Relaxed point defects in Ti2V3C4 (C2/m)

Each is one defect in a periodic cell, named by the atoms that it adds and removes. Nearby atoms may have rearranged, and its site needn't be the most stable one. Unless it was free, the lattice is the bulk crystal's, which may come from another functional.

Te in place of one C atom (C31TeTi16V24), relaxed in r2SCAN:
72
Lattice="3.5016 -5.9184 -6.3747 -7.0033 0 12.7494 -9.797 0 0.0087" pbc="T T T"
C -0.372 -4.412 -4.453
Ti -6.701 -4.445 -3.87
Ti 0.455 -4.381 -2.462
Ti -4.562 -2.964 -2.517
C -5.829 -4.449 -1.906
C -0.929 -2.97 -1.911
V -2.167 -4.448 -1.152
V -7.082 -2.977 -1.161
V -2.172 -1.481 -1.176
C -3.499 -3.021 -0.68
C -8.435 -4.459 -0.594
C -8.497 -1.531 -0.645
V -4.691 -1.636 -0.083
V -4.9 -4.466 -0.017
V -0.062 -2.998 -0.009
C -1.362 -4.463 0.639
C -6.256 -2.974 0.629
C -1.355 -1.49 0.61
Te -6.314 0 0.868
V -2.668 0 1.141
V -7.632 -4.49 1.179
V -2.692 -2.997 1.156
V -7.842 -1.787 1.175
C -3.975 -4.445 1.886
C -8.98 -3.06 1.94
C -3.874 -1.506 1.922
C -8.895 0 1.867
Ti -10.214 -4.476 2.536
Ti -5.24 -2.948 2.48
Ti -10.203 -1.473 2.505
Ti -4.944 0 2.786
Ti -8.032 0 3.831
Ti -3.165 -4.439 3.87
Ti -8.063 -2.955 3.858
Ti -3.047 -1.537 3.913
C -9.329 -4.428 4.5
C -4.431 -2.949 4.463
C -9.331 -1.469 4.469
C -4.29 0 4.607
V -5.674 -4.438 5.199
V -10.583 -2.941 5.214
V -5.668 -1.471 5.223
V -10.568 0 5.214
C -11.999 -4.388 5.73
C -7.001 -2.897 5.694
C -7.035 0 5.722
C -11.937 -1.459 5.781
V -8.193 -4.282 6.292
V -3.563 -2.92 6.365
V -8.401 -1.452 6.358
V -13.284 0 6.416
C -4.856 -4.428 6.985
C -9.758 -2.944 7.004
C -4.864 -1.455 7.014
C -9.747 0 7.001
V -11.343 -4.132 7.55
V -6.194 -2.921 7.531
V -6.228 0 7.525
V -11.134 -1.429 7.553
C -12.482 -2.859 8.315
C -7.477 -1.473 8.261
C -12.383 0 8.309
Ti -8.741 -2.971 8.855
Ti -13.716 -1.443 8.911
Ti -8.769 0 8.86
Ti -6.667 -1.479 10.244
Ti -11.561 0 10.274
C -7.955 0 10.835
C -12.83 -1.49 10.875
V -14.238 0 11.39
C -10.53 0 12.109
V -7.015 0 12.738
